Relaxed structures from a DFT study of an O vacancy near the interface of SiO2 on Si(001) (model 2)

They can include metastable forms and reference structures, such as a clean host or a free molecule. Learned potentials proposed many of the starting structures, and made any amorphous part.

A periodic cell (H12O167Si334, charge +1, net moment 1 μB), relaxed in HSE06:
513
Lattice="12.1738 12.1738 0 -12.1738 12.1738 0 0.0833 -0.0539 29.9199" pbc="T T T"
H -0.103 8.146 0.061
H -0.101 20.333 0.08
Si -3.16 6.934 0.231
Si -3.136 19.151 0.303
Si -5.15 10.738 0.562
Si 7.03 10.762 0.567
Si 4.115 5.248 0.682
O -4.367 7.91 0.712
O 7.816 7.95 0.737
Si 4.093 17.439 0.685
Si -11.243 12.58 0.844
Si 0.928 12.573 0.84
O -3.593 5.553 0.947
O -3.6 17.77 0.996
Si -2.122 3.011 1.12
O 3.895 6.795 1.088
Si -1.053 7.738 1.107
Si -2.16 15.173 1.054
O 3.903 18.989 1.09
Si -1.03 19.932 1.148
Si 0.013 4.096 1.244
O -10.134 11.427 1.178
O 2.043 11.425 1.173
H -8.68 13.397 1.207
H 3.522 13.405 1.168
Si 4.908 13.938 1.241
Si -0.022 16.257 1.218
Si -1.267 11.63 1.285
Si 10.911 11.642 1.288
Si -7.29 13.919 1.26
O 2.986 9.096 1.903
O 2.978 21.274 1.917
Si -4.878 8.842 1.976
Si 7.297 8.876 1.999
Si -6.03 12.22 2.231
Si 6.148 12.238 2.233
Si 1.127 2.336 2.316
Si -3.447 4.587 2.26
Si 1.114 14.512 2.298
Si -3.447 16.747 2.26
Si 3.543 7.65 2.432
Si -7.433 15.931 2.384
Si 4.736 15.941 2.377
Si 3.54 19.829 2.439
Si -0.136 6.068 2.482
Si -1.189 9.64 2.484
Si -9.664 10.564 2.482
Si 2.513 10.557 2.473
Si -2.266 13.327 2.474
Si 9.922 13.323 2.506
Si -0.136 18.224 2.483
Si -1.182 21.837 2.504
Si -6.594 8.008 3.539
Si 5.579 8.012 3.538
Si -3.15 9.187 3.64
Si -7.82 11.493 3.634
Si 4.354 11.496 3.625
Si -4.247 12.834 3.645
Si -5.439 16.437 3.558
Si 6.731 16.444 3.554
Si 2.955 3.007 3.689
Si 1.789 6.676 3.71
Si 9.03 9.199 3.655
Si 7.93 12.837 3.656
Si 2.948 15.181 3.675
Si 1.788 18.841 3.711
Si -1.908 5.459 3.841
Si 0.631 10.213 3.837
Si -1.906 17.617 3.844
Si -0.528 1.815 3.892
Si -0.542 13.987 3.871
Si 0.637 22.399 3.856
Si -6.046 6.124 4.91
Si 6.131 6.125 4.907
Si -7.238 9.718 5.041
Si 4.935 9.723 5.037
Si -3.685 10.995 5.028
Si 8.492 11.003 5.042
Si -8.495 13.34 4.983
Si 3.673 13.341 4.973
Si -4.867 14.645 5.005
Si 7.306 14.652 5.005
Si 2.388 4.838 5.056
Si -2.54 7.351 5.058
Si 0.039 12.104 5.124
Si 2.389 17.006 5.055
Si -2.538 19.52 5.055
Si 0.048 24.284 5.146
Si -1.205 3.656 5.171
Si 1.221 8.425 5.177
Si -1.202 15.82 5.173
Si 1.22 20.595 5.178
Si 4.29 5.477 6.31
Si 4.289 17.648 6.311
Si -4.319 6.699 6.415
Si -0.674 7.883 6.438
Si -9.074 9.089 6.415
Si 3.101 9.093 6.411
Si -5.468 10.359 6.419
Si 6.704 10.362 6.419
Si -1.839 11.536 6.408
Si 10.338 11.542 6.419
Si -10.277 12.739 6.425
Si 1.888 12.736 6.41
Si -6.688 14 6.359
Si 5.482 14.001 6.353
Si -3.063 15.202 6.435
Si 9.111 15.206 6.436
Si -4.319 18.875 6.414
Si -0.675 20.057 6.44
Si 0.618 4.27 6.492
Si 0.619 16.441 6.492
Si 3.684 7.269 7.744
Si -6.08 12.184 7.745
Si 6.097 12.188 7.744
Si -7.291 15.832 7.716
Si 4.884 15.83 7.716
Si 3.681 19.438 7.747
Si 1.254 2.399 7.774
Si -3.67 4.871 7.771
Si -0.029 6.087 7.82
Si -4.893 8.525 7.774
Si 7.284 8.53 7.773
Si -1.235 9.724 7.781
Si -9.692 10.919 7.778
Si 2.481 10.921 7.77
Si -2.435 13.362 7.764
Si 9.742 13.369 7.771
Si 1.253 14.567 7.768
Si -3.671 17.045 7.768
Si -0.029 18.26 7.821
Si -1.233 21.901 7.787
Si -0.584 1.778 9.12
Si 3.072 3.036 9.115
Si 1.839 6.71 9.116
Si -6.708 7.907 9.132
Si 5.469 7.913 9.129
Si -3.06 9.108 9.126
Si 9.113 9.121 9.129
Si 0.625 10.328 9.107
Si -7.882 11.568 9.121
Si 4.293 11.569 9.114
Si -4.252 12.752 9.11
Si 7.924 12.757 9.114
Si -0.587 13.948 9.111
Si 3.071 15.208 9.109
Si -5.484 16.419 9.123
Si 6.69 16.417 9.124
Si 1.835 18.888 9.121
Si 0.623 22.508 9.119
Si -1.849 5.456 9.156
Si -1.852 17.634 9.155
Si 2.446 17.045 10.446
Si -1.219 3.597 10.462
Si 2.45 4.872 10.451
Si -6.069 6.09 10.473
Si 6.106 6.097 10.468
Si -2.438 7.307 10.492
Si 1.235 8.53 10.496
Si -7.306 9.748 10.48
Si 4.879 9.754 10.48
Si -3.647 10.935 10.48
Si 8.535 10.948 10.493
Si 0.025 12.128 10.495
Si -8.504 13.376 10.489
Si 3.677 13.376 10.48
Si -4.883 14.559 10.459
Si 7.298 14.563 10.463
Si -1.226 15.769 10.454
Si -2.439 19.493 10.489
Si 1.23 20.71 10.505
Si 0.027 24.311 10.513
Si 0.615 4.243 11.781
Si 4.283 5.478 11.805
Si -4.254 6.713 11.848
Si -0.61 7.924 11.848
Si 3.056 9.179 11.85
Si -5.48 10.35 11.823
Si 6.7 10.368 11.835
Si -1.804 11.488 11.846
Si 1.867 12.736 11.849
Si -3.052 15.125 11.799
Si 9.129 15.134 11.808
Si 0.605 16.424 11.771
Si 4.275 17.651 11.807
Si -4.257 18.902 11.841
Si -9.127 9.188 11.862
Si 10.372 11.509 11.873
Si -10.308 12.743 11.876
Si -6.685 13.958 11.858
Si 5.492 13.964 11.854
Si -0.623 20.118 11.853
Si 1.267 2.447 13.142
Si -3.656 4.813 13.095
Si -0.029 6.055 13.127
Si 3.701 7.33 13.127
Si 1.259 14.612 13.105
Si -3.665 16.993 13.07
Si -0.046 18.242 13.114
Si 3.688 19.506 13.125
Si -4.826 8.584 13.198
Si 7.364 8.601 13.205
Si -6.147 12.106 13.236
Si -2.456 13.29 13.179
Si 9.73 13.321 13.21
Si -7.261 15.83 13.162
Si 4.913 15.828 13.159
Si -1.186 9.711 13.297
Si -9.741 10.947 13.344
Si 2.444 10.941 13.313
Si 6.044 12.131 13.25
Si -1.18 21.906 13.324
Si 1.83 6.714 14.373
Si -0.561 13.948 14.401
Si -1.897 17.589 14.441
Si 1.8 18.919 14.36
Si -0.553 1.806 14.454
Si 3.106 3.043 14.502
Si -1.876 5.409 14.465
Si -6.659 7.949 14.493
Si 5.532 7.954 14.492
Si -4.3 12.646 14.546
Si 3.085 15.21 14.468
Si -5.419 16.43 14.507
Si 6.747 16.435 14.518
Si 7.881 12.708 14.578
Si -3.034 9.137 14.664
Si 9.143 9.172 14.69
Si 0.619 10.335 14.719
Si -7.903 11.495 14.74
Si 4.266 11.51 14.721
Si 0.611 22.533 14.775
Si 2.583 4.978 15.721
Si -1.189 15.747 15.727
Si 2.553 17.157 15.651
Si -1.16 3.603 15.799
Si -5.818 6.198 15.797
Si -2.765 7.098 15.844
Si -4.759 14.572 15.782
Si 7.4 14.616 15.849
Si -5.785 18.375 15.794
Si -2.755 19.287 15.838
Si 1.157 8.338 15.924
Si 3.657 13.461 15.937
Si 0.008 0.173 16.029
Si 0.007 12.298 15.959
Si -8.484 13.461 15.957
Si 1.157 20.522 15.963
Si -7.33 9.555 16.09
Si 4.874 9.583 16.074
Si -3.694 10.937 16.106
Si 8.514 11.015 16.126
O -4.299 6.648 16.405
O -4.285 18.832 16.419
Si 0.618 16.645 16.886
Si 0.65 4.508 16.992
Si 4.283 6.063 17.044
Si 4.216 18.209 17.002
Si -0.686 7.298 17.108
Si -2.797 14.664 17.074
Si -0.687 19.445 17.102
Si 3.201 8.258 17.22
Si -2.043 12.364 17.153
Si 10.121 12.472 17.233
Si -6.555 14.12 17.168
Si 5.542 14.179 17.177
Si 9.358 14.789 17.171
Si 1.784 13.093 17.325
Si 3.2 20.385 17.273
Si -10.344 13.141 17.365
Si -5.442 9.93 17.502
Si 6.746 10.055 17.496
O -0.06 18.002 17.531
O -0.03 5.881 17.603
O 5.265 15.539 18.017
O -6.746 15.473 18.091
H 2.157 11.968 18.217
O -6.113 12.996 18.242
H -9.979 12.02 18.264
O 5.955 13.078 18.289
O -0.859 8.117 18.494
Si 1.421 15.19 18.48
O -0.856 20.173 18.535
Si 1.556 3.065 18.571
O -3.051 3.384 18.624
O -3.075 15.339 18.562
Si 4.4 4.376 18.676
Si 4.223 16.584 18.676
O 2.91 8.607 18.804
O 2.986 20.668 18.883
Si -6.136 11.572 18.997
Si 5.991 11.655 19.024
O 2.848 15.784 19.021
O 3.021 3.659 19.107
O 9.981 10.159 19.096
O -2.312 10.154 19.193
O -3.372 7.816 19.336
Si -4.924 8.359 19.298
Si 7.294 8.535 19.285
Si -1.668 11.629 19.33
O 6.166 7.311 19.387
Si 10.514 11.659 19.381
O -3.369 20.079 19.409
O -5.95 7.096 19.461
Si -1.98 8.621 19.517
Si -1.921 20.815 19.531
O -7.616 11.38 19.634
O 4.514 11.364 19.636
O 0.38 15.175 19.73
O -0.108 11.639 19.814
O -0.094 23.892 19.845
O 0.634 3.018 19.895
Si -3.349 15.298 20.14
O 4.84 17.095 20.079
O -5.068 11.634 20.221
Si 8.944 15.385 20.227
O -6.943 17.054 20.154
O 7.045 11.729 20.254
Si 2.8 8.372 20.389
Si 5.329 6.584 20.54
H -5.121 9.17 20.521
H 7.058 9.288 20.535
O -2.494 12.316 20.546
O 7.947 14.153 20.507
Si 2.934 20.483 20.492
O 9.643 12.189 20.64
O -4.328 14.101 20.594
O -4.244 16.605 20.594
Si 5.367 18.514 20.631
O 3.884 7.188 20.797
O 1.325 7.948 20.839
O -9.822 12.192 20.81
O 2.298 12.197 20.809
O -1.788 2.875 20.865
O -1.958 15.208 20.938
O -3.872 4.489 20.989
O -1.312 8.582 20.975
Si -8.502 11.255 20.976
Si 3.62 11.261 20.972
Si -4.023 12.563 21.009
Si 8.134 12.636 21.021
O 4.067 19.424 20.988
O 1.437 20.079 20.953
O -1.204 20.849 20.965
Si 0.709 12.121 21.142
Si -0.362 14.981 21.142
Si -0.23 2.768 21.227
O -8.92 9.721 21.189
O 3.204 9.709 21.168
Si -11.403 12.107 21.171
Si -5.618 16.769 21.392
Si -0.048 7.894 21.702
O 0.08 13.515 21.659
Si 0.012 20.091 21.723
O 0.203 1.315 21.773
O -0.445 6.342 21.828
O -5.915 18.32 21.81
O -0.496 18.564 21.798
O -5.849 5.973 21.892
O -7.609 11.687 22.244
O 4.51 11.655 22.245
O 0.586 11.034 22.301
O 0.054 16.036 22.274
Si 7.364 16.958 22.294
O 0.647 23.146 22.281
O 0.081 3.831 22.382
H -4.153 12.352 22.45
H 7.952 12.508 22.467
O -5.873 15.669 22.5
O 6.613 15.587 22.74
Si -0.279 17.459 22.941
Si -0.172 5.286 23.005
O 0.109 8.645 23.131
O 0.103 20.815 23.177
O -3.922 5.242 23.574
Si 0.038 10.21 23.556
Si 0.058 22.391 23.563
O 1.16 5.78 23.749
O -7.159 13.74 23.707
O 5.006 13.711 23.699
O -1.48 10.706 23.818
O 10.732 10.773 23.812
Si -7.537 12.174 23.776
Si 4.606 12.157 23.773
O 0.99 17.951 23.779
Si -6.064 14.879 23.946
O -1.575 17.464 23.899
O -1.367 5.344 24.069
Si 6.107 14.816 24.073
O -8.974 11.923 24.464
O 3.163 11.917 24.459
O -4.704 14.223 24.535
Si -2.766 4.819 24.634
O -6.393 11.432 24.623
O 5.72 11.368 24.616
O -2.635 3.207 24.745
O -3.972 10.501 24.811
O 0.988 10.472 24.843
O 8.222 10.668 24.782
Si -2.722 16.855 24.843
O 1.002 22.68 24.85
O 5.619 6.383 24.924
O 7.321 14.068 24.855
O 3.258 5.229 25.028
O -5.964 8.873 24.969
O 6.389 8.873 24.979
Si 9.739 11.129 25.038
O -2.375 15.268 25.005
O 5.402 15.907 25.017
O -6.653 15.961 24.956
O 3.151 17.387 24.981
O 5.527 18.515 24.953
Si -2.473 11.02 25.053
Si 1.672 5.401 25.219
O -2.603 12.634 25.229
O 9.662 12.745 25.223
Si 1.574 17.571 25.217
Si -5.47 10.352 25.373
Si 6.752 10.397 25.365
Si -3.346 14.052 25.439
Si 4.779 5.114 25.466
Si -9.77 10.987 25.509
Si 2.388 10.968 25.502
Si 8.83 14.117 25.456
Si 4.66 17.25 25.468
O 1 3.977 25.634
O 0.902 16.153 25.658
Si -6.206 7.58 25.888
Si 6.089 7.591 25.89
O -8.867 9.713 25.92
O 3.313 9.702 25.904
O -3.018 5.481 26.088
O 1.297 6.613 26.223
O 10.312 10.22 26.242
O 1.244 18.798 26.222
O -1.853 10.144 26.253
O -2.778 17.62 26.285
O 2.871 14.626 26.51
O -9.247 14.641 26.575
O -4.857 7.245 26.708
O -4.756 19.346 26.703
Si 1.391 2.912 26.798
Si 1.348 15.076 26.79
O 0.46 1.565 26.854
O 4.894 7.906 26.93
O 2.116 11.746 26.886
O -10.033 11.766 26.893
O 0.421 13.725 26.866
O -7.382 7.865 26.956
O -5.539 10.525 26.997
O 6.679 10.555 26.992
O -3.662 14.25 27.011
O 8.782 14.411 27.039
O 4.823 5.125 27.075
H 3.586 14.767 27.136
O 4.652 17.281 27.083
H -8.548 14.793 27.216
Si -3.963 6.031 27.28
Si -8.476 8.981 27.319
Si 3.756 8.983 27.295
Si -3.848 18.189 27.367
O -0.127 8.5 27.528
O -0.189 20.684 27.515
Si 1.114 7.424 27.614
Si -1.04 9.855 27.606
Si 1.051 19.608 27.61
Si -1.06 22.066 27.593
Si -11.271 12.407 27.699
Si 0.886 12.393 27.697
O 7.231 16.987 27.727
O -4.817 16.963 27.822
O 2.461 8.27 27.941
O -0.181 11.199 27.881
O -0.165 23.387 27.878
O 2.38 20.475 27.953
O -6.716 15.07 28.105
O 5.383 15.07 28.083
Si 5.704 16.665 28.128
O 1.161 3.698 28.172
O 1.187 15.856 28.178
Si -6.364 16.658 28.165
O 4.441 10.034 28.329
O -6.723 12.439 28.294
O 5.487 12.457 28.291
O -7.767 10.013 28.357
Si -6.365 10.845 28.385
Si 5.842 10.866 28.375
O -3.111 6.59 28.541
O -2.892 12.301 28.523
O 9.278 12.348 28.539
Si -3.382 13.84 28.543
Si 8.863 13.911 28.557
O -3.05 18.823 28.618
O 0.874 18.448 28.744
O 0.929 6.279 28.758
O -2.166 9.766 28.788
O -2.185 21.985 28.776
Si -6.353 13.811 29.077
Si 5.839 13.844 29.053
O -10.898 12.908 29.195
O 1.27 12.894 29.189
Si 1.31 4.789 29.33
O 7.43 14.008 29.288
Si 1.281 16.968 29.322
O -2.326 2.666 29.434
O -4.763 13.899 29.372
O -2.387 14.824 29.359
Si -2.781 11.072 29.611
Si 9.388 11.109 29.614
O -6.697 17.294 29.599
O 5.432 17.296 29.578
O 2.873 4.729 29.797
O 2.828 16.94 29.832
